Relaxed structures from a DFT study of interstitial O in a stack of orthorhombic Hf0.5Zr0.5O2 between W(001) electrodes

They can include metastable forms and reference structures, such as a clean host or a free molecule. Learned potentials proposed many of the starting structures, and made any amorphous part.

A periodic cell (Hf30O121W78Zr30), relaxed in r2SCAN:
259
Lattice="11.3919 0 0 0.3881 11.6729 0 0.2704 -0.4301 26.0584" pbc="T T T"
W 8.227 4.257 0.027
W 10.181 6.866 0.027
W 3.26 7.664 0.002
W 10.855 2.361 0.081
W 3.928 3.293 0.073
W 9.437 11.427 0.066
W 8.65 1.994 1.413
W 6.104 3.787 1.448
W 10.501 4.667 1.442
W 9.791 9.141 1.428
W 7.214 10.949 1.434
W 11.245 0.158 1.45
W 1.677 2.892 1.464
W 3.543 5.543 1.516
W 7.951 6.512 1.469
W 0.961 7.376 1.496
W 5.4 8.295 1.514
W 2.799 10.014 1.478
W 4.204 1.097 1.559
W 2.051 0.629 3.102
W 6.454 1.54 3.061
W 10.869 2.43 3.091
W 3.88 3.334 3.128
W 8.306 4.236 3.097
W 1.3 5.102 3.088
W 5.75 6.029 3.087
W 10.146 6.921 3.109
W 3.174 7.795 3.1
W 7.595 8.721 3.1
W 0.609 9.596 3.1
W 5.001 10.496 3.074
W 9.437 11.392 3.079
W 7.222 10.968 4.54
W 11.259 0.179 4.603
W 4.257 1.078 4.617
W 8.67 1.99 4.582
W 1.692 2.87 4.611
W 6.098 3.785 4.596
W 10.482 4.679 4.617
W 3.516 5.562 4.648
W 7.945 6.489 4.647
W 0.955 7.35 4.637
W 9.811 9.154 4.646
W 2.813 10.052 4.614
W 5.38 8.248 4.656
W 6.5 1.586 6.213
W 10.869 2.437 6.199
W 1.263 5.051 6.223
W 5.734 5.965 6.203
W 3.147 7.797 6.224
W 7.618 8.788 6.242
W 0.66 9.621 6.239
W 5.003 10.46 6.2
W 9.434 11.385 6.178
W 2.059 0.608 6.282
W 3.889 3.346 6.269
W 8.249 4.236 6.266
W 10.13 6.891 6.294
W 7.209 11.046 7.482
W 4.316 1.088 7.597
W 11.125 0.149 7.681
W 8.893 1.972 7.692
W 1.676 2.859 7.67
W 6.036 3.806 7.735
W 10.339 4.651 7.739
W 0.959 7.323 7.698
W 2.917 9.984 7.715
W 3.432 5.597 7.823
W 7.879 6.802 7.819
W 5.377 7.895 7.83
W 10.118 9.129 7.897
O 9.859 0.99 9.331
O 1.919 6.168 9.268
O 4.411 6.867 9.294
O 7.127 11.083 9.389
O 4.389 0.979 9.604
O 0.858 2.441 9.634
Hf 2.343 0.732 9.737
O 6.044 3.387 9.723
O 10.959 4.792 9.74
O 3.154 10.335 9.682
O 9.661 9.729 9.787
Hf 7.713 9.178 9.932
Hf 6.341 1.316 10.222
Hf 9.101 5.953 10.197
Hf 10.256 2.827 10.315
Hf 1.725 4.282 10.268
Hf 5.491 5.28 10.346
Hf 4.258 8.792 10.388
Hf 11.015 11.123 10.532
Hf 0.926 7.489 10.555
O 3.566 4.648 11.221
O 6.059 9.189 11.262
O 1.123 -0.073 11.381
O 2.602 2.147 11.425
O 7.914 2.216 11.403
O 10.508 6.909 11.393
O 11.791 9.263 11.411
O 7.361 5.861 11.452
O 9.364 4.33 11.556
O 2.653 8.116 11.578
O 7.452 11.443 11.637
O 4.93 6.926 11.664
O 10.405 1.333 11.814
O 8.326 8.356 11.818
O 0.436 3.541 11.909
O 1.401 5.892 11.866
O 5.228 1.367 12.063
O 3.955 10.385 12.087
O 5.737 4.149 12.238
O 9.948 10.675 12.283
Zr 0.959 1.666 12.692
Zr 4.114 2.937 12.655
Zr 7.666 3.94 12.729
Zr 6.592 7.576 12.717
Zr 2.084 9.963 12.713
Zr 8.503 0.67 12.772
Zr 10.999 5.206 12.84
Zr 3.309 6.287 12.761
Zr 10.116 8.702 12.757
Zr 5.777 11.021 12.752
O 5.959 9.245 13.936
O 1.07 -0.065 13.959
O 2.619 2.091 13.997
O 7.946 2.315 14.04
O 9.472 4.458 14.049
O 3.425 4.599 13.961
O 10.415 6.95 13.957
O 0.562 9.095 14.008
O 7.093 -0.222 14.124
O 5.024 6.749 14.104
O 2.564 7.304 14.418
O 11.554 2.625 14.473
O 7.064 4.979 14.528
O 7.76 7.562 14.458
O 4.639 0.227 14.575
O 9.764 0.599 14.582
O 5.245 2.901 14.606
O 0.801 5.24 14.555
O 9.514 9.536 14.614
O 3.196 9.876 14.59
Hf 2.746 0.207 15.31
Hf 6.313 1.347 15.341
Hf 9.686 2.564 15.312
Hf 1.882 3.63 15.297
Hf 5.164 4.89 15.289
Hf 8.751 6.003 15.308
Hf 0.684 7.28 15.291
Hf 4.283 8.325 15.318
Hf 7.594 9.598 15.296
Hf 11.207 10.682 15.254
O 2.484 1.896 16.541
O 3.391 4.403 16.533
O 10.321 6.733 16.462
O 5.816 9.072 16.527
O 1.327 11.398 16.548
O 7.865 2.077 16.58
O 9.383 4.252 16.562
O 4.92 6.575 16.625
O 11.843 8.915 16.63
O 7.327 11.232 16.591
O 0.725 3.639 17.031
O 1.366 6.316 17.045
O 3.139 8.333 17.049
O 8.245 8.618 17.022
O 10.069 10.68 16.979
O 5.198 1.333 17.095
O 10.324 1.656 17.059
O 5.843 3.99 17.093
O 7.653 6.007 17.098
O 3.749 10.969 17.098
Zr 11.015 5.178 17.745
Zr 8.628 0.507 17.82
Zr 10.091 8.691 17.823
Zr 0.816 1.578 17.859
Zr 4.124 2.878 17.872
Zr 7.711 3.958 17.87
Zr 3.223 6.332 17.877
Zr 6.545 7.544 17.861
Zr 2.056 9.861 17.91
Zr 5.637 10.99 17.851
O 10.435 6.953 18.952
O 7.06 -0.168 19.1
O 1.174 -0.056 19.135
O 2.586 2.187 19.098
O 9.549 4.443 19.119
O 3.555 4.654 19.099
O 5.964 9.328 19.124
O 8 2.299 19.172
O 5.096 6.857 19.234
O 0.571 9.152 19.369
O 9.465 9.791 19.427
O 9.818 0.594 19.496
O 0.874 5.24 19.505
O 4.672 0.318 19.61
O 11.542 2.597 19.595
O 2.665 7.313 19.638
O 7.867 7.663 19.557
O 3.358 9.834 19.612
O 5.302 2.902 19.682
O 7.092 4.958 19.653
Hf 0.695 7.186 20.214
Hf 8.867 6.075 20.308
Hf 7.624 9.668 20.263
Hf 2.842 0.063 20.439
Hf 6.447 1.334 20.428
Hf 9.666 2.549 20.396
Hf 1.827 3.644 20.358
Hf 5.167 4.999 20.365
Hf 4.376 8.345 20.614
Hf 11.123 10.747 20.573
O 10.437 6.711 21.433
O 2.558 1.827 21.637
O 3.314 4.423 21.648
O 7.548 11.19 21.6
O 9.503 4.316 21.719
O 6.203 8.906 21.733
O 1.488 11.172 21.721
O 7.959 2.197 21.767
O 4.86 6.528 21.798
O 10.312 1.024 21.863
O 1.379 6.376 21.937
O 10.33 9.588 21.922
O 7.671 6.244 21.983
O 5.274 1.205 22.12
O 0.609 3.438 22.055
O 5.805 3.92 22.055
O 4.122 10.795 22.078
O 3.14 8.283 22.305
Zr 4.174 2.8 22.586
Zr 0.791 1.368 22.738
Zr 7.659 4.272 22.714
Zr 11.229 5.325 22.778
Zr 6.018 10.96 22.984
Zr 3.098 6.331 23.094
Zr 6.43 7.345 23.318
Zr 8.889 1.199 23.5
Zr 2.763 9.958 23.557
Zr 10.161 8.925 23.909
O 6.957 0.632 24.039
O 1.537 5.117 24.041
O 8.024 8.445 23.981
O 0.857 9.277 23.982
O 1.971 0.377 24.083
O 10.371 6.638 24.108
O 5.174 9.401 24.135
O 9.767 10.99 24.118
O 10.867 1.858 24.209
O 8.53 3.195 24.213
O 6.89 5.396 24.212
O 3.828 3.457 24.351
O 4.704 6.631 24.482
W 6.412 0.816 25.909
W 5.133 10.23 25.922
W 2.433 0.054 26.016
W 1.636 4.982 25.978
W 6.034 5.764 25.988
W 7.809 8.304 26.049
W 1.01 9.171 26.007

A periodic cell (Hf30O121W78Zr30), relaxed in r2SCAN:
259
Lattice="11.3919 0 0 0.3881 11.6729 0 0.2704 -0.4301 26.0584" pbc="T T T"
W 6.377 1.419 0.004
W 10.917 2.371 0.043
W 5.035 10.524 0.006
W 9.489 11.364 0.038
W 4 3.315 0.127
W 8.307 4.244 0.068
W 10.183 6.855 0.052
W 11.299 0.149 1.444
W 8.719 1.98 1.434
W 10.576 4.649 1.43
W 9.821 9.135 1.415
W 4.305 1.086 1.509
W 1.744 2.854 1.456
W 6.177 3.801 1.498
W 3.602 5.511 1.543
W 7.986 6.489 1.454
W 0.995 7.372 1.472
W 5.422 8.279 1.532
W 2.845 10.005 1.474
W 7.284 10.985 1.463
W 2.101 0.609 3.083
W 6.518 1.544 3.109
W 10.927 2.425 3.086
W 3.934 3.315 3.147
W 8.364 4.238 3.115
W 1.353 5.097 3.075
W 5.796 6.023 3.098
W 10.183 6.913 3.096
W 3.209 7.779 3.084
W 7.631 8.709 3.069
W 0.651 9.583 3.095
W 5.052 10.49 3.091
W 9.491 11.39 3.086
W 7.274 10.96 4.545
W 11.312 0.173 4.598
W 4.303 1.066 4.604
W 8.724 1.993 4.596
W 1.737 2.862 4.605
W 6.149 3.788 4.618
W 10.531 4.681 4.612
W 7.989 6.493 4.648
W 0.995 7.342 4.631
W 9.855 9.146 4.637
W 2.856 10.043 4.608
W 3.556 5.552 4.66
W 5.419 8.244 4.66
W 6.544 1.585 6.237
W 10.912 2.435 6.197
W 1.306 5.048 6.219
W 5.769 5.961 6.211
W 3.184 7.792 6.213
W 7.652 8.784 6.23
W 0.692 9.616 6.23
W 5.041 10.453 6.211
W 9.477 11.379 6.178
W 2.093 0.6 6.277
W 3.931 3.333 6.278
W 8.294 4.239 6.278
W 10.172 6.893 6.286
W 7.254 11.041 7.483
W 4.342 1.07 7.594
W 11.161 0.145 7.68
W 8.926 1.976 7.689
W 1.711 2.862 7.671
W 6.067 3.805 7.748
W 10.387 4.666 7.736
W 1.002 7.323 7.694
W 2.943 9.98 7.711
W 3.458 5.586 7.83
W 7.909 6.809 7.816
W 5.408 7.893 7.832
W 10.154 9.121 7.897
O 9.887 0.993 9.328
O 1.938 6.175 9.273
O 4.43 6.87 9.296
O 7.173 11.085 9.388
O 4.403 0.964 9.61
O 0.879 2.445 9.634
Hf 2.357 0.728 9.735
O 6.047 3.389 9.737
O 10.981 4.802 9.749
O 3.162 10.334 9.68
O 9.676 9.712 9.794
Hf 7.723 9.17 9.933
Hf 6.347 1.317 10.217
Hf 9.102 5.936 10.186
Hf 10.28 2.829 10.308
Hf 1.731 4.294 10.26
Hf 5.489 5.28 10.352
Hf 4.258 8.788 10.383
Hf 0.92 7.492 10.548
Hf 11.016 11.123 10.529
O 3.559 4.653 11.233
O 6.056 9.191 11.259
O 1.12 -0.072 11.377
O 2.609 2.132 11.431
O 7.904 2.218 11.412
O 10.493 6.913 11.386
O 11.79 9.262 11.412
O 7.364 5.864 11.455
O 9.368 4.321 11.552
O 2.649 8.117 11.573
O 7.447 11.443 11.64
O 4.926 6.927 11.675
O 10.4 1.34 11.816
O 8.313 8.369 11.838
O 0.446 3.547 11.914
O 1.39 5.903 11.872
O 5.231 1.375 12.071
O 3.947 10.386 12.091
O 5.729 4.158 12.246
O 9.951 10.682 12.29
Zr 0.955 1.669 12.686
Zr 4.108 2.941 12.658
Zr 7.659 3.944 12.723
Zr 6.582 7.584 12.723
Zr 10.111 8.706 12.749
Zr 2.076 9.963 12.709
Zr 5.769 11.026 12.748
Zr 8.493 0.674 12.772
Zr 10.987 5.209 12.831
Zr 3.297 6.292 12.761
O 5.94 9.252 13.941
O 1.051 -0.061 13.952
O 2.603 2.101 13.999
O 7.928 2.322 14.039
O 9.454 4.466 14.045
O 3.406 4.607 13.967
O 10.395 6.954 13.955
O 0.544 9.099 14.003
O 7.078 -0.219 14.126
O 5.007 6.757 14.121
O 2.545 7.313 14.417
O 11.537 2.632 14.479
O 7.047 4.984 14.537
O 7.737 7.572 14.474
O 4.621 0.237 14.568
O 9.741 0.612 14.589
O 5.223 2.914 14.611
O 0.778 5.25 14.561
O 9.493 9.539 14.62
O 3.175 9.885 14.595
Hf 11.179 10.689 15.243
Hf 2.726 0.226 15.295
Hf 6.292 1.358 15.329
Hf 9.665 2.582 15.304
Hf 1.865 3.643 15.297
Hf 5.14 4.903 15.298
Hf 8.729 6.011 15.307
Hf 0.664 7.287 15.284
Hf 4.261 8.331 15.321
Hf 7.575 9.601 15.302
O 0.904 -0.246 16.536
O 2.455 1.911 16.533
O 3.364 4.416 16.541
O 10.294 6.758 16.469
O 5.785 9.08 16.539
O 7.836 2.098 16.573
O 9.367 4.272 16.562
O 11.811 8.932 16.606
O 7.305 11.245 16.592
O 4.889 6.584 16.658
O 0.702 3.658 17.045
O 3.099 8.34 17.041
O 10.046 10.694 16.988
O 5.175 1.346 17.083
O 10.286 1.681 17.062
O 5.813 3.996 17.093
O 7.625 6.027 17.098
O 1.335 6.333 17.059
O 8.209 8.64 17.051
O 3.719 10.989 17.081
Zr 8.59 0.527 17.808
Zr 0.778 1.603 17.839
Zr 10.989 5.202 17.754
Zr 10.068 8.699 17.815
Zr 5.609 10.993 17.833
Zr 4.104 2.887 17.865
Zr 7.682 3.976 17.855
Zr 3.185 6.364 17.912
Zr 6.501 7.549 17.892
Zr 2.016 9.876 17.859
O 10.394 6.97 18.962
O 7.033 -0.157 19.112
O 1.106 -0.042 19.138
O 2.548 2.191 19.076
O 9.512 4.444 19.124
O 3.528 4.673 19.107
O 5.938 9.362 19.136
O 7.945 2.317 19.171
O 5.046 6.911 19.29
O 0.539 9.161 19.319
O 9.77 0.605 19.485
O 0.839 5.272 19.531
O 3.302 9.845 19.527
O 9.445 9.79 19.458
O 4.629 0.344 19.566
O 11.502 2.607 19.595
O 7.025 4.982 19.607
O 7.825 7.674 19.588
O 5.239 2.906 19.701
O 2.615 7.332 19.686
Hf 0.637 7.227 20.247
Hf 1.797 3.659 20.326
Hf 8.814 6.063 20.305
Hf 7.594 9.679 20.261
Hf 2.803 0.077 20.369
Hf 6.393 1.34 20.422
Hf 9.615 2.552 20.387
Hf 5.128 5.049 20.387
Hf 11.113 10.75 20.523
Hf 4.286 8.451 20.68
O 10.377 6.671 21.438
O 2.501 1.802 21.598
O 3.265 4.447 21.648
O 7.522 11.174 21.642
O 9.458 4.262 21.748
O 1.503 11.157 21.729
O 10.255 0.999 21.849
O 7.894 2.172 21.773
O 6.19 8.915 21.777
O 4.826 6.545 21.907
O 10.48 9.537 21.906
O 4.146 10.588 21.86
O 0.592 3.455 22.026
O 5.771 3.89 22.008
O 7.632 6.168 21.959
O 1.309 6.451 21.999
O 5.21 1.131 22.106
O 3.055 8.322 22.323
Zr 4.14 2.758 22.499
Zr 0.686 1.445 22.706
Zr 7.59 4.238 22.731
Zr 11.192 5.304 22.774
Zr 5.959 10.839 22.964
Zr 3.056 6.321 23.052
Zr 6.52 7.357 23.348
Zr 2.591 10.11 23.402
Zr 8.789 1.161 23.501
O 8.346 8.037 23.92
Zr 10.201 8.914 23.894
O 1.567 5.006 23.998
O 0.918 9.123 24.029
O 1.718 0.468 24.1
O 6.611 5.392 24.144
O 9.731 10.975 24.058
O 6.82 0.573 24.161
O 10.743 1.949 24.184
O 10.539 6.59 24.154
O 3.92 3.141 24.332
O 8.361 3.159 24.257
O 6.323 9.362 24.444
O 4.264 10.911 24.493
W 1.785 4.997 25.906
W 7.741 8.356 25.925
W 2.418 0.078 25.986
W 5.989 5.826 25.956
W 3.618 7.067 26.017
W 1.001 9.21 26.037

A periodic cell (Hf30O121W78Zr30), relaxed in r2SCAN:
259
Lattice="11.3919 0 0 0.3881 11.6729 0 0.2704 -0.4301 26.0584" pbc="T T T"
W 8.254 4.264 0.014
W 1.423 5.192 0.011
W 10.201 7.027 0.028
W 0.772 9.676 0.01
W 10.865 2.409 0.079
W 3.899 3.314 0.11
W 9.464 11.458 0.067
W 8.673 2.019 1.42
W 10.526 4.71 1.439
W 1.002 7.379 1.435
W 9.825 9.175 1.444
W 7.246 10.962 1.436
W 11.264 0.194 1.47
W 1.695 2.896 1.498
W 6.131 3.812 1.451
W 3.588 5.587 1.516
W 7.997 6.526 1.47
W 5.448 8.321 1.526
W 2.832 10.054 1.504
W 4.239 1.132 1.556
W 2.075 0.651 3.119
W 6.481 1.563 3.064
W 10.885 2.455 3.095
W 3.911 3.359 3.143
W 8.33 4.26 3.095
W 1.331 5.136 3.099
W 5.787 6.053 3.09
W 10.188 6.95 3.11
W 3.204 7.819 3.092
W 7.628 8.738 3.108
W 0.641 9.617 3.101
W 5.037 10.522 3.078
W 9.465 11.426 3.088
W 7.248 10.989 4.542
W 11.284 0.198 4.615
W 4.282 1.099 4.618
W 8.694 2.014 4.589
W 1.714 2.893 4.619
W 6.127 3.806 4.599
W 10.507 4.706 4.613
W 3.544 5.584 4.647
W 7.976 6.511 4.65
W 0.984 7.373 4.628
W 9.839 9.178 4.645
W 2.839 10.074 4.619
W 5.405 8.269 4.658
W 6.522 1.607 6.214
W 10.889 2.461 6.203
W 1.284 5.074 6.226
W 5.764 5.983 6.203
W 3.174 7.817 6.222
W 7.643 8.809 6.244
W 0.683 9.64 6.241
W 5.029 10.479 6.202
W 9.46 11.409 6.181
W 2.082 0.629 6.287
W 3.913 3.367 6.273
W 8.279 4.258 6.269
W 10.159 6.916 6.292
W 7.235 11.069 7.484
W 4.335 1.105 7.595
W 11.142 0.163 7.688
W 8.908 1.987 7.689
W 1.696 2.883 7.669
W 6.056 3.82 7.735
W 10.37 4.683 7.735
W 0.983 7.342 7.691
W 2.936 10.005 7.71
W 3.446 5.607 7.824
W 7.906 6.827 7.82
W 5.395 7.9 7.824
W 10.134 9.155 7.895
O 9.877 0.997 9.327
O 1.925 6.183 9.266
O 4.423 6.875 9.286
O 7.128 11.092 9.387
O 4.39 0.995 9.597
O 0.866 2.451 9.619
Hf 2.348 0.74 9.743
O 6.062 3.39 9.715
O 10.955 4.802 9.739
O 3.165 10.347 9.672
O 9.665 9.745 9.78
Hf 7.72 9.185 9.933
Hf 6.343 1.315 10.237
Hf 9.094 5.957 10.21
Hf 10.263 2.829 10.32
Hf 1.721 4.294 10.272
Hf 5.487 5.276 10.349
Hf 4.252 8.792 10.391
Hf 11.015 11.128 10.549
Hf 0.916 7.489 10.557
O 3.565 4.65 11.204
O 6.058 9.185 11.248
O 1.127 -0.075 11.38
O 2.594 2.146 11.419
O 7.911 2.205 11.403
O 7.351 5.856 11.441
O 10.501 6.906 11.395
O 11.783 9.261 11.417
O 9.356 4.324 11.553
O 2.643 8.115 11.566
O 7.447 11.433 11.638
O 4.923 6.929 11.653
O 10.402 1.326 11.81
O 8.327 8.348 11.803
O 0.428 3.538 11.896
O 1.391 5.887 11.857
O 5.22 1.358 12.052
O 3.95 10.365 12.079
O 5.732 4.14 12.225
O 9.94 10.671 12.278
Zr 0.954 1.663 12.699
Zr 4.106 2.932 12.652
Zr 7.66 3.936 12.733
Zr 6.586 7.575 12.712
Zr 2.077 9.957 12.726
Zr 8.495 0.66 12.782
Zr 3.3 6.287 12.754
Zr 10.108 8.695 12.77
Zr 5.768 11.013 12.753
Zr 10.991 5.197 12.858
O 3.413 4.594 13.934
O 5.956 9.237 13.923
O 1.064 -0.068 13.961
O 2.607 2.09 13.99
O 7.942 2.313 14.038
O 10.419 6.948 13.959
O 0.55 9.098 14.017
O 7.08 -0.225 14.124
O 9.455 4.464 14.052
O 5.011 6.748 14.083
O 2.545 7.298 14.401
O 7.756 7.552 14.441
O 11.529 2.624 14.454
O 7.047 4.98 14.509
O 4.621 0.216 14.558
O 9.753 0.587 14.581
O 5.236 2.888 14.576
O 0.793 5.231 14.552
O 9.498 9.532 14.607
O 3.186 9.867 14.581
Hf 2.737 0.191 15.32
Hf 6.296 1.339 15.338
Hf 9.668 2.556 15.323
Hf 1.865 3.619 15.295
Hf 5.144 4.882 15.265
Hf 8.72 5.996 15.329
Hf 0.675 7.272 15.307
Hf 4.268 8.311 15.311
Hf 7.582 9.582 15.303
Hf 11.191 10.672 15.27
O 2.455 1.885 16.524
O 3.379 4.394 16.495
O 10.304 6.713 16.464
O 5.794 9.059 16.509
O 7.845 2.055 16.576
O 9.346 4.236 16.564
O 4.895 6.565 16.588
O 11.817 8.896 16.644
O 7.313 11.213 16.59
O 1.314 11.374 16.552
O 0.699 3.621 17.021
O 5.828 3.974 17.042
O 1.345 6.297 17.046
O 3.109 8.321 17.033
O 8.233 8.589 17.011
O 10.046 10.658 16.985
O 5.17 1.312 17.066
O 10.306 1.632 17.056
O 7.622 5.995 17.108
O 3.728 10.954 17.103
Zr 10.992 5.16 17.748
Zr 8.6 0.484 17.82
Zr 0.798 1.551 17.85
Zr 4.119 2.869 17.848
Zr 10.066 8.664 17.837
Zr 7.667 3.946 17.883
Zr 3.22 6.323 17.863
Zr 6.49 7.54 17.877
Zr 2.04 9.832 17.935
Zr 5.622 10.97 17.852
O 3.517 4.633 19.028
O 10.413 6.932 18.967
O 7.04 -0.164 19.1
O 1.137 -0.082 19.142
O 2.584 2.14 19.073
O 9.522 4.423 19.106
O 5.99 9.325 19.076
O 7.993 2.276 19.16
O 5.009 6.847 19.172
O 0.553 9.113 19.403
O 9.435 9.757 19.441
O 9.795 0.548 19.501
O 0.837 5.213 19.511
O 4.658 0.302 19.61
O 11.523 2.563 19.574
O 5.325 2.888 19.596
O 7.822 7.643 19.571
O 3.34 9.81 19.614
O 7.057 4.945 19.665
O 2.621 7.273 19.677
Hf 1.844 3.621 20.308
Hf 8.817 6.051 20.278
Hf 0.668 7.125 20.273
Hf 7.581 9.651 20.265
Hf 2.824 0.049 20.409
Hf 6.419 1.344 20.415
Hf 9.652 2.504 20.366
Hf 5.09 5.019 20.38
Hf 11.104 10.702 20.578
Hf 4.202 8.255 20.764
O 10.379 6.626 21.438
O 3.371 4.281 21.468
O 2.539 1.781 21.623
O 7.543 11.191 21.592
O 9.469 4.236 21.689
O 5.012 6.586 21.71
O 7.935 2.169 21.766
O 6.168 8.958 21.775
O 1.475 11.15 21.755
O 10.307 1.032 21.863
O 10.306 9.566 21.942
O 0.632 3.415 22.028
O 5.785 3.889 22.038
O 7.718 6.202 22.023
O 1.324 6.252 21.999
O 5.253 1.213 22.126
O 4.116 10.806 22.061
O 2.963 8.31 22.388
Zr 4.123 2.816 22.584
Zr 0.791 1.363 22.721
Zr 7.617 4.238 22.693
Zr 11.131 5.171 22.704
Zr 6.03 10.979 22.959
Zr 6.35 7.294 23.243
Zr 8.907 1.226 23.491
Zr 2.829 10.059 23.556
Zr 1.714 7.118 23.922
O 6.983 0.623 24.046
O 10.791 6.847 24.049
O 8.001 8.415 23.974
Zr 10.095 8.967 23.95
O 0.916 9.12 23.961
O 1.989 0.442 24.102
O 5.061 9.499 24.135
O 9.871 11.052 24.119
O 10.893 1.909 24.208
O 8.574 3.218 24.198
O 1.216 5.048 24.237
O 6.86 5.356 24.208
O 3.648 3.286 24.386
O 4.786 6.721 24.552
W 6.482 0.808 25.927
W 5.127 10.266 25.944
W 2.44 0.097 26.022
W 6.106 5.754 25.998
W 3.666 7.316 26.026
W 7.893 8.294 26.031
